Relaxed point defects in ZnZrN2 (P3m1)

Each is one defect in a periodic cell, named by the atoms that it adds and removes. Nearby atoms may have rearranged, and its site needn't be the most stable one. Unless it was free, the lattice is the bulk crystal's, which may come from another functional.

Zr in place of one N atom (N35Zn18Zr19, charge -4, atomic moments summing to 0.7 μB), loosely relaxed in r2SCAN:
72
Lattice="9.8368 0 0 4.9184 8.5189 0 0 0 10.5485" pbc="T T T"
Zn 8.584 8.272 0.146
Zn 14.376 8.276 0.086
Zn 11.46 3.305 0.16
N 5.052 0.935 1.031
N 8.131 0.955 1.024
N 6.552 3.78 1.028
N 3.333 3.911 1.045
N 9.76 3.914 1.036
N 4.897 6.537 1.027
N 8.272 6.502 1.037
N 11.499 6.64 1.053
Zr 3.163 1.824 2.119
Zr 9.844 1.879 2.24
Zr 6.557 7.557 2.248
Zr 6.517 1.885 2.412
Zr 4.898 4.691 2.419
Zr 8.19 4.715 2.402
Zr 13.097 7.552 2.444
Zr 11.472 4.727 2.485
Zr 9.838 7.554 2.467
N 0.011 0 3.273
N 4.891 2.811 3.334
N 8.212 2.809 3.342
N 11.468 2.835 3.304
N 6.545 5.698 3.35
N 8.189 8.504 3.29
N 9.837 5.679 3.413
N 13.113 5.688 3.414
N 11.487 8.502 3.406
Zn 11.475 2.872 5.226
Zn 8.21 8.514 5.215
Zn 14.746 8.515 5.207
Zn 4.917 2.842 5.261
Zn 8.199 2.834 5.272
Zn 6.555 5.69 5.278
Zn 9.86 5.706 5.343
Zn 13.099 5.713 5.341
Zn 11.482 8.502 5.335
N 1.633 0.951 6.111
N 8.192 0.947 6.222
N 4.935 0.951 6.23
N 3.293 3.808 6.232
N 9.83 3.812 6.247
N 4.911 6.636 6.227
N 8.208 6.63 6.246
N 6.563 3.794 6.257
N 11.481 6.637 6.266
Zr 3.207 1.858 7.528
Zr 6.541 1.882 7.644
Zr 9.874 1.864 7.554
Zr 4.902 4.723 7.646
Zr 8.185 4.721 7.638
Zr 11.466 4.673 7.639
Zr 6.548 7.615 7.559
Zr 9.776 7.603 7.635
Zr 13.156 7.601 7.621
N 6.558 0.034 8.621
N 4.928 2.854 8.615
N 8.191 2.856 8.613
N 3.299 5.673 8.616
N 6.563 5.675 8.608
N 9.832 5.686 8.604
N 14.709 8.506 8.727
N 11.485 2.917 8.767
N 8.264 8.502 8.759
Zr 1.685 0.987 9.742
Zn 4.939 2.845 10.536
Zn 8.182 2.849 10.537
Zn 6.567 5.655 10.534
Zn 9.892 5.702 10.537
Zn 13.114 5.691 10.545
Zn 11.496 8.507 10.547

Zr in place of one Zn atom (N36Zn17Zr19, charge +2), loosely relaxed in r2SCAN:
72
Lattice="9.8368 0 0 4.9184 8.5189 0 0 0 10.5485" pbc="T T T"
Zn 9.839 5.676 0.003
N 1.605 0.927 0.976
N 8.259 0.918 0.989
N 4.93 0.95 0.99
N 3.289 3.795 0.994
N 6.572 3.793 1
N 9.847 3.787 1.029
N 8.203 6.634 1.028
N 11.489 6.63 1.036
N 4.925 6.692 0.983
Zr 6.535 1.892 2.347
Zr 4.91 4.704 2.348
Zr 3.28 1.891 2.351
Zr 8.2 4.732 2.368
Zr 11.456 4.722 2.372
Zr 9.821 7.554 2.373
Zr 9.835 1.923 2.501
Zr 6.589 7.543 2.495
Zr 13.078 7.546 2.484
N 3.292 0.023 3.347
N 6.547 0.021 3.34
N 1.668 2.836 3.349
N 4.915 2.834 3.325
N 8.177 2.842 3.342
N 3.294 5.655 3.341
N 6.549 5.657 3.343
N 9.843 5.68 3.345
N 4.926 8.518 3.367
Zn 3.317 0.031 5.282
Zn 6.536 0.029 5.276
Zn 4.924 2.836 5.277
Zn 1.691 2.85 5.283
Zn 8.161 2.854 5.278
Zn 3.296 5.638 5.276
Zn 6.557 5.637 5.279
Zn 9.845 5.68 5.282
Zn 4.922 8.517 5.287
N 8.195 0.962 6.245
N 4.93 6.618 6.243
N 1.664 0.959 6.254
N 4.931 0.957 6.279
N 3.294 3.79 6.281
N 6.567 3.79 6.283
N 9.849 3.794 6.264
N 8.212 6.631 6.264
N 11.485 6.632 6.264
Zr 9.825 1.918 7.531
Zr 6.579 7.54 7.534
Zr 13.081 7.543 7.536
Zr 4.908 4.725 7.646
Zr 11.464 4.716 7.649
Zr 9.825 7.561 7.645
Zr 3.271 1.881 7.651
Zr 6.552 1.874 7.652
Zr 8.193 4.723 7.652
N 4.925 8.518 8.502
N 4.924 2.841 8.614
N 8.219 2.828 8.613
N 11.46 2.825 8.613
N 6.562 5.697 8.612
N 9.844 5.681 8.625
N 13.116 5.702 8.611
N 8.18 8.508 8.612
N 11.499 8.503 8.613
Zr 0.018 0.01 10.525
Zn 4.92 2.837 10.535
Zn 8.221 2.907 10.539
Zn 11.468 2.903 10.542
Zn 6.626 5.661 10.539
Zn 13.052 5.66 10.538
Zn 8.254 8.466 10.539
Zn 11.426 8.459 10.539

One interstitial Zn atom (N72Zn37Zr36, charge +2), relaxed in r2SCAN:
145
Lattice="9.8368 -5.6793 -5.2743 0 11.3586 -5.2743 9.8368 5.6793 5.2743" pbc="T T T"
N 9.792 3.789 -9.546
N 8.176 6.64 -9.531
N 11.454 6.667 -9.544
Zr 8.2 4.731 -8.177
Zr 11.488 4.728 -8.219
Zr 6.572 7.564 -8.194
Zr 9.84 7.571 -8.176
Zr 9.814 1.878 -8.107
Zr 13.118 7.602 -8.107
N 9.832 -0.015 -7.19
N 8.182 2.841 -7.189
N 11.486 2.844 -7.225
N 6.554 5.694 -7.202
N 9.842 5.677 -7.22
N 13.118 5.673 -7.222
N 4.873 8.546 -7.177
N 8.183 8.517 -7.201
N 11.469 8.534 -7.19
N 14.767 8.534 -7.19
Zn 3.277 9.458 -6.204
Zn 8.2 -2.827 -5.264
Zn 11.452 -2.776 -5.263
Zn 6.615 0.032 -5.289
Zn 9.84 0.003 -5.257
Zn 4.929 2.833 -5.264
Zn 8.201 2.84 -5.257
Zn 11.484 2.843 -5.286
Zn 6.604 5.625 -5.265
Zn 9.849 5.672 -5.281
Zn 13.117 5.673 -5.285
Zn 5.334 8.285 -5.297
Zn 8.271 8.506 -5.264
Zn 11.48 8.516 -5.257
Zn 14.755 8.515 -5.257
Zn 17.961 8.506 -5.265
Zn 13.118 11.291 -5.292
Zn 9.85 11.35 -5.266
Zn 16.385 11.352 -5.265
N 6.553 -1.889 -4.279
N 9.827 -1.88 -4.26
N 13.117 -1.884 -4.256
N 4.919 0.941 -4.278
N 8.199 0.949 -4.264
N 11.478 0.948 -4.275
N 14.757 0.948 -4.275
N 3.28 3.763 -4.256
N 6.563 3.773 -4.26
N 9.838 3.788 -4.275
N 13.117 3.788 -4.288
N 16.396 3.788 -4.274
N 1.619 6.59 -4.273
N 4.941 6.59 -4.272
N 8.204 6.624 -4.255
N 11.478 6.627 -4.274
N 14.757 6.627 -4.274
N 18.03 6.624 -4.255
N 3.283 9.479 -4.253
N 6.606 9.469 -4.271
N 9.854 9.47 -4.261
N 13.117 9.465 -4.264
N 16.38 9.47 -4.26
N 4.945 12.347 -4.27
N 8.221 12.319 -4.257
N 11.484 12.31 -4.28
N 14.751 12.31 -4.28
Zr 13.118 13.187 -3.053
Zr 4.974 -0.916 -3.049
Zr 8.216 -0.939 -2.889
Zr 11.482 -0.933 -2.909
Zr 14.754 -0.932 -2.909
Zr 3.281 1.905 -2.914
Zr 6.575 1.903 -2.889
Zr 9.845 1.896 -2.917
Zr 13.118 1.897 -2.928
Zr 16.39 1.896 -2.915
Zr 1.642 4.733 -2.905
Zr 4.92 4.733 -2.904
Zr 8.212 4.728 -2.908
Zr 11.483 4.729 -2.927
Zr 14.753 4.729 -2.926
Zr 18.022 4.728 -2.907
Zr 3.28 7.582 -2.948
Zr 9.849 7.561 -2.908
Zr 13.118 7.563 -2.916
Zr 16.386 7.56 -2.907
Zr 4.911 10.407 -2.943
Zr 8.198 10.41 -2.903
Zr 11.476 10.392 -2.888
Zr 14.759 10.391 -2.888
Zr 9.825 13.243 -2.923
Zr 6.558 13.25 -2.903
Zr 6.584 7.558 -2.832
N 11.48 2.841 -1.951
N 14.755 2.841 -1.95
N 3.28 -0.054 -1.902
N 6.542 -0.01 -1.945
N 9.838 0.007 -1.924
N 13.117 0.011 -1.937
N 16.397 0.007 -1.924
N 1.65 2.829 -1.927
N 4.911 2.829 -1.927
N 8.205 2.836 -1.924
N 18.031 2.836 -1.923
N 3.28 5.688 -1.947
N 6.567 5.664 -1.915
N 9.847 5.674 -1.937
N 13.117 5.676 -1.95
N 16.388 5.674 -1.936
N 4.912 8.524 -1.95
N 8.216 8.521 -1.915
N 11.484 8.515 -1.923
N 14.751 8.516 -1.923
N 6.557 11.358 -1.945
N 9.845 11.374 -1.927
N 13.118 11.379 -1.947
N 8.216 14.196 -1.927
N 11.524 14.225 -1.904
Zn 6.578 0.012 -0.009
Zn 19.656 0.011 -0.009
Zn 3.282 0.464 -0.016
Zn 11.467 2.834 -0.034
Zn 14.768 2.834 -0.033
Zn 4.944 2.905 0.011
Zn 8.196 2.854 0.009
Zn 3.28 5.692 -0.009
Zn 6.558 5.683 0.017
Zn 9.781 5.711 -0.017
Zn 13.118 5.693 -0.032
Zn 4.914 8.522 -0.012
Zn 8.196 8.519 0.018
Zn 11.468 8.512 0.01
Zn 9.791 11.302 0.009
Zn 13.116 11.338 -0.011
Zn 6.548 11.351 -0.006
Zn 11.054 13.958 -0.029
N 6.571 3.8 1.013
N 9.844 3.791 0.994
N 13.117 3.788 0.967
N 8.198 6.628 1.01
N 11.478 6.62 0.995
N 9.835 9.452 1.014
Zr 11.424 4.764 2.223
Zr 8.182 4.74 2.386
Zr 9.823 7.582 2.386
N 9.857 5.669 3.329
